Relaxed structures: Pm-3m BaZrO3(110) on Fd-3m ZnGa2O4(110)

2 cells of BaZrO3(110) on 1 of ZnGa2O4(110), with [1-10] along [1-10]; the film is strained by −0.8% and −0.8% in the plane and +0.6% along its normal. The learned potential PET-MAD placed the film on the substrate, for up to three pairs of terminations. DFT then relaxed up to 6 Å on each side of the interface, with the rest of the substrate held and the rest of the film rigid, and the same atoms of each slab alone.

The interface (14 Ba, 28 Ga, 98 O, 14 Zn and 14 Zr atoms), relaxed in r2SCAN+rVV10:
168
Lattice="5.8848 0 0 0 8.3223 0 0 0 56" pbc="T T F"
O 2.953 4.869 7.316
O 2.944 1.288 7.696
Ga 2.947 3.179 7.739
Zn 2.944 6.181 8.71
O 1.428 7.407 9.02
O 4.459 7.407 9.02
Ga 1.605 0.915 9.098
Ga 4.281 0.913 9.101
O 1.551 2.928 9.065
O 4.336 2.924 9.071
Zn 0 3.943 9.323
O 0.002 0.962 10.204
Ga 0.002 7.223 10.277
O 2.943 1.165 10.469
Ga 2.942 3.124 10.551
O 2.942 5.07 10.581
O 0.001 5.299 10.593
Zn 0 2.032 11.915
Ga 1.485 5.237 11.933
Ga 4.399 5.237 11.932
O 1.31 7.183 11.917
O 4.574 7.184 11.918
O 1.576 3.222 11.952
O 4.307 3.221 11.952
Zn 2.942 8.228 11.992
O 2.942 5.106 13.262
O 0 5.296 13.262
Ga 2.942 3.121 13.396
Ga 0 7.282 13.396
O 0 0.945 13.531
O 2.942 1.135 13.531
Ga 1.471 1.04 14.868
Ga 4.414 1.04 14.868
O 1.605 3.026 14.868
O 4.279 3.026 14.868
Zn 0 4.161 14.868
Zn 2.942 6.242 14.868
O 1.337 7.377 14.868
O 4.548 7.377 14.868
O 0 0.945 16.204
O 2.942 1.135 16.204
Ga 2.942 3.121 16.339
Ga 0 7.282 16.339
O 2.942 5.106 16.473
O 0 5.296 16.473
Zn 2.942 0 17.81
Zn 0 2.081 17.81
O 1.605 3.216 17.81
O 4.279 3.216 17.81
Ga 1.471 5.202 17.81
Ga 4.414 5.202 17.81
O 1.337 7.187 17.81
O 4.548 7.187 17.81
O 2.942 5.106 19.147
O 0 5.296 19.147
Ga 2.942 3.121 19.281
Ga 0 7.282 19.281
O 0 0.945 19.416
O 2.942 1.135 19.416
Ga 1.471 1.04 20.752
Ga 4.414 1.04 20.752
O 1.605 3.026 20.752
O 4.279 3.026 20.752
Zn 0 4.161 20.752
Zn 2.942 6.242 20.752
O 1.337 7.377 20.752
O 4.548 7.377 20.752
O 0 0.945 22.089
O 2.942 1.135 22.089
Ga 2.942 3.121 22.224
Ga 0 7.282 22.224
O 2.942 5.106 22.358
O 0 5.296 22.358
Zn 5.88 2.068 23.698
O 1.596 3.212 23.678
O 4.292 3.219 23.654
Ga 1.465 5.215 23.689
Ga 4.417 5.213 23.683
O 1.32 7.186 23.708
O 4.556 7.181 23.689
Zn 2.942 8.292 23.688
O 2.939 5.07 25.004
O 0.001 5.289 25.044
Ga 2.954 3.092 25.07
O 5.876 0.981 25.347
O 2.953 1.162 25.276
Ga 5.859 7.256 25.257
Ga 1.487 1.029 26.538
O 4.304 3.015 26.525
Zn 2.94 6.303 26.53
O 1.55 3.024 26.643
O 4.478 7.413 26.56
O 1.362 7.451 26.596
Ga 4.427 0.97 26.672
Zn 5.874 4.283 26.71
Ga 3.034 3.319 27.811
O 2.729 1.165 28.006
O 2.616 5.132 28.127
O 5.486 1.117 28.302
O 5.496 4.964 28.478
Ba 0.899 7.179 29.151
O 3.599 3.109 29.621
Zr 3.914 0.965 29.765
Zr 3.937 5.27 29.771
Ba 0.794 3.079 29.879
O 4.008 7.277 29.862
O 2.342 0.962 31.134
O 2.344 5.226 31.172
O 5.26 1.217 31.264
O 5.243 4.988 31.326
Zr 0.925 0.999 32.697
O 1 3.09 32.74
Zr 0.926 5.193 32.691
O 0.839 7.262 32.75
Ba 3.855 7.25 32.743
Ba 3.837 3.111 32.772
O 2.386 1.015 34.196
O 5.329 1.015 34.196
O 2.386 5.176 34.196
O 5.329 5.176 34.196
Zr 3.858 1.015 35.689
Ba 0.915 3.096 35.689
O 3.858 3.096 35.689
Zr 3.858 5.176 35.689
Ba 0.915 7.257 35.689
O 3.858 7.257 35.689
O 2.386 1.015 37.181
O 5.329 1.015 37.181
O 2.386 5.176 37.181
O 5.329 5.176 37.181
Zr 0.915 1.015 38.674
O 0.915 3.096 38.674
Ba 3.858 3.096 38.674
Zr 0.915 5.176 38.674
O 0.915 7.257 38.674
Ba 3.858 7.257 38.674
O 2.386 1.015 40.166
O 5.329 1.015 40.166
O 2.386 5.176 40.166
O 5.329 5.176 40.166
Zr 3.858 1.015 41.659
Ba 0.915 3.096 41.659
O 3.858 3.096 41.659
Zr 3.858 5.176 41.659
Ba 0.915 7.257 41.659
O 3.858 7.257 41.659
O 2.386 1.015 43.151
O 5.329 1.015 43.151
O 2.386 5.176 43.151
O 5.329 5.176 43.151
Ba 3.863 3.097 44.608
Ba 3.863 7.258 44.608
Zr 0.951 1.017 44.657
O 0.894 3.098 44.657
Zr 0.951 5.178 44.657
O 0.894 7.259 44.657
O 5.15 1.014 45.965
O 5.15 5.175 45.965
O 2.266 1.017 46.252
O 2.266 5.178 46.252
Zr 4.082 1.017 47.617
Zr 4.082 5.178 47.617
Ba 0.974 3.099 47.665
Ba 0.974 7.261 47.665
O 3.679 3.098 47.773
O 3.679 7.26 47.773
O 5.685 1.016 48.678
O 5.685 5.178 48.678

The strained slab of Pm-3m BaZrO3(110) alone (14 Ba, 42 O and 14 Zr atoms), relaxed in r2SCAN+rVV10:
70
Lattice="5.8848 0 0 0 8.3223 0 0 0 33.6" pbc="T T F"
O 5.653 1.015 6.801
O 5.653 5.176 6.802
O 3.662 3.096 7.711
O 3.663 7.257 7.714
Ba 0.955 3.096 7.79
Ba 0.955 7.257 7.79
Zr 4.056 1.015 7.868
Zr 4.056 5.176 7.868
O 2.249 1.015 9.22
O 2.249 5.176 9.22
O 5.133 1.016 9.518
O 5.133 5.175 9.518
Zr 0.934 1.015 10.816
O 0.888 3.095 10.825
Zr 0.934 5.176 10.816
O 0.887 7.256 10.823
Ba 3.847 3.095 10.868
Ba 3.847 7.256 10.867
O 2.374 1.014 12.323
O 5.316 1.014 12.323
O 2.374 5.176 12.323
O 5.316 5.176 12.323
Zr 3.845 1.014 13.816
Ba 0.902 3.095 13.816
O 3.845 3.095 13.816
Zr 3.845 5.176 13.816
Ba 0.902 7.256 13.816
O 3.845 7.256 13.816
O 2.374 1.014 15.308
O 5.316 1.014 15.308
O 2.374 5.176 15.308
O 5.316 5.176 15.308
Zr 0.902 1.014 16.8
O 0.902 3.095 16.8
Ba 3.845 3.095 16.8
Zr 0.902 5.176 16.8
O 0.902 7.256 16.8
Ba 3.845 7.256 16.8
O 2.374 1.014 18.293
O 5.316 1.014 18.293
O 2.374 5.176 18.293
O 5.316 5.176 18.293
Zr 3.845 1.014 19.785
Ba 0.902 3.095 19.785
O 3.845 3.095 19.785
Zr 3.845 5.176 19.785
Ba 0.902 7.256 19.785
O 3.845 7.256 19.785
O 2.374 1.014 21.278
O 5.316 1.014 21.278
O 2.374 5.176 21.278
O 5.316 5.176 21.278
Ba 3.851 3.096 22.735
Ba 3.851 7.258 22.735
Zr 0.938 1.016 22.784
O 0.881 3.097 22.784
Zr 0.938 5.178 22.784
O 0.881 7.258 22.784
O 5.138 1.013 24.092
O 5.138 5.174 24.092
O 2.253 1.016 24.379
O 2.253 5.177 24.379
Zr 4.07 1.016 25.744
Zr 4.07 5.178 25.744
Ba 0.962 3.099 25.792
Ba 0.962 7.26 25.792
O 3.667 3.097 25.9
O 3.667 7.259 25.9
O 5.672 1.016 26.805
O 5.672 5.177 26.805
